Relaxed structures: R-3m SrCN2(01-12) on Fd-3m MgAl2O4(110)

2 cells of SrCN2(01-12) on 1 of MgAl2O4(110), with [01-1-1] along [1-10]; the film is strained by +3.0% and +2.0% in the plane and −0.9% along its normal. The learned potential PET-MAD placed the film on the substrate, for up to three pairs of terminations. DFT then relaxed up to 6 Å on each side of the interface, with the rest of the substrate held and the rest of the film rigid, and the same atoms of each slab alone.

The interface (28 Al, 12 C, 14 Mg, 24 N, 56 O and 12 Sr atoms), relaxed in r2SCAN+rVV10:
146
Lattice="5.7005 0 0 0 8.0617 0 0 0 51.2" pbc="T T F"
O 3.697 4.549 6.885
O 2.929 1.198 7.09
Al 3.006 3.001 7.218
O 1.476 2.97 8.148
Mg 5.477 4.125 8.137
Mg 2.95 5.984 8.084
O 1.402 7.169 8.293
Al 1.571 0.89 8.364
O 4.378 7.204 8.401
Al 4.166 0.88 8.506
O 4.21 2.736 8.549
O 0.067 0.906 9.425
Al 0.059 6.991 9.577
O 2.78 1.151 9.707
O 2.862 4.902 9.832
O 0.004 5.119 9.805
Al 2.868 3.035 9.852
Mg 0.008 1.99 11.089
O 1.563 3.14 11.146
Al 1.419 5.048 11.113
Al 4.286 5.063 11.126
O 1.259 6.923 11.117
O 4.456 6.942 11.138
O 4.139 3.13 11.198
Mg 2.849 7.974 11.192
O 2.85 4.93 12.4
O 0 5.147 12.4
Al 2.85 3.023 12.553
Al 0 7.054 12.553
O 0 0.899 12.707
O 2.85 1.116 12.707
Al 1.425 1.008 13.979
Al 4.275 1.008 13.979
O 1.578 2.915 13.979
O 4.122 2.915 13.979
Mg 0 4.031 13.979
Mg 2.85 6.046 13.979
O 1.272 7.162 13.979
O 4.429 7.162 13.979
O 0 0.899 15.251
O 2.85 1.116 15.251
Al 2.85 3.023 15.404
Al 0 7.054 15.404
O 2.85 4.93 15.557
O 0 5.147 15.557
Mg 2.85 0 16.829
Mg 0 2.015 16.829
O 1.578 3.131 16.829
O 4.122 3.131 16.829
Al 1.425 5.039 16.829
Al 4.275 5.039 16.829
O 1.272 6.946 16.829
O 4.429 6.946 16.829
O 2.85 4.93 18.101
O 0 5.147 18.101
Al 2.85 3.023 18.254
Al 0 7.054 18.254
O 0 0.899 18.407
O 2.85 1.116 18.407
Al 1.425 1.008 19.679
Al 4.275 1.008 19.679
O 1.578 2.915 19.679
O 4.122 2.915 19.679
Mg 0 4.031 19.679
Mg 2.85 6.046 19.679
O 1.272 7.162 19.679
O 4.429 7.162 19.679
O 0 0.899 20.951
O 2.85 1.116 20.951
Al 2.85 3.023 21.104
Al 0 7.054 21.104
O 2.85 4.93 21.258
O 0 5.147 21.258
O 1.573 3.135 22.491
O 4.135 3.143 22.516
Al 4.279 5.044 22.543
Al 1.418 5.053 22.535
O 1.244 6.939 22.527
O 4.442 6.922 22.535
Mg 2.852 7.973 22.456
Mg 5.696 2.006 22.557
O 2.842 4.915 23.826
O 5.699 5.113 23.85
O 2.904 1.14 23.939
Al 2.858 3.042 23.87
Al 5.643 6.99 24.075
O 5.63 0.918 24.208
Al 1.525 0.896 25.13
O 1.533 2.726 25.189
Al 4.118 0.884 25.264
O 1.298 7.223 25.27
O 4.297 7.17 25.338
O 4.189 2.939 25.443
Mg 0.223 4.085 25.493
Mg 2.741 6.012 25.524
O 2.743 1.122 26.56
Al 2.785 3.015 26.599
O 1.931 4.609 26.699
N 3.498 3.021 28.404
C 4.682 2.907 28.763
Sr 1.971 0.745 28.944
N 3.516 6.841 29.027
N 0.134 2.808 29.146
Sr 1.831 4.988 29.07
C 4.729 6.909 29.122
N 0.253 6.976 29.286
N 1.787 0.898 31.566
N 1.746 4.854 31.685
Sr 0.087 2.855 31.917
Sr 0.081 6.912 31.925
C 2.949 0.879 31.968
C 2.931 4.859 32.017
N 4.12 4.862 32.344
N 4.118 0.86 32.359
N 0.25 2.921 34.486
N 0.25 6.952 34.486
Sr 4.219 0.79 34.988
C 1.37 2.805 34.987
Sr 4.219 4.821 34.988
C 1.37 6.836 34.987
N 2.49 2.693 35.488
N 2.49 6.724 35.488
N 4.496 0.906 37.577
N 4.496 4.937 37.577
C 5.616 0.79 38.078
Sr 2.765 2.805 38.079
C 5.616 4.821 38.078
Sr 2.765 6.836 38.079
N 1.036 0.677 38.579
N 1.036 4.708 38.579
N 2.871 2.748 40.724
N 2.871 6.779 40.724
C 4.04 2.745 41.105
C 4.04 6.775 41.105
Sr 1.202 0.731 41.188
Sr 1.202 4.762 41.188
N 5.209 2.745 41.486
N 5.209 6.776 41.486
N 1.083 0.731 43.87
N 1.083 4.762 43.87
Sr 5.096 2.75 44.049
Sr 5.096 6.781 44.049
C 2.301 0.733 44.105
C 2.301 4.764 44.105
N 3.508 0.737 44.29
N 3.508 4.768 44.29

The strained slab of R-3m SrCN2(01-12) alone (12 C, 24 N and 12 Sr atoms), relaxed in r2SCAN+rVV10:
48
Lattice="5.7005 0 0 0 8.0617 0 0 0 28.8" pbc="T T F"
N 3.517 2.864 6.691
N 3.517 6.894 6.692
Sr 1.934 0.848 6.913
C 4.729 2.863 6.864
Sr 1.934 4.879 6.913
C 4.729 6.894 6.864
N 0.251 2.863 7.075
N 0.251 6.894 7.075
N 1.769 0.85 9.47
N 1.769 4.88 9.47
Sr 0.077 2.861 9.758
Sr 0.077 6.892 9.758
C 2.94 0.846 9.851
C 2.94 4.877 9.851
N 4.115 0.841 10.219
N 4.115 4.872 10.219
N 0.261 2.915 12.35
N 0.261 6.946 12.35
Sr 4.231 0.783 12.851
C 1.381 2.799 12.85
Sr 4.231 4.814 12.851
C 1.381 6.83 12.85
N 2.502 2.686 13.351
N 2.502 6.717 13.351
N 4.508 0.899 15.441
N 4.508 4.93 15.441
C 5.628 0.783 15.941
Sr 2.776 2.798 15.942
C 5.628 4.814 15.941
Sr 2.776 6.829 15.942
N 1.048 0.671 16.442
N 1.048 4.702 16.442
N 2.883 2.741 18.587
N 2.883 6.772 18.587
C 4.052 2.738 18.968
C 4.052 6.769 18.968
Sr 1.213 0.725 19.052
Sr 1.213 4.755 19.052
N 5.221 2.738 19.349
N 5.221 6.769 19.349
N 1.094 0.724 21.733
N 1.094 4.755 21.733
Sr 5.108 2.744 21.913
Sr 5.108 6.774 21.913
C 2.312 0.726 21.968
C 2.312 4.757 21.968
N 3.52 0.73 22.154
N 3.52 4.761 22.154
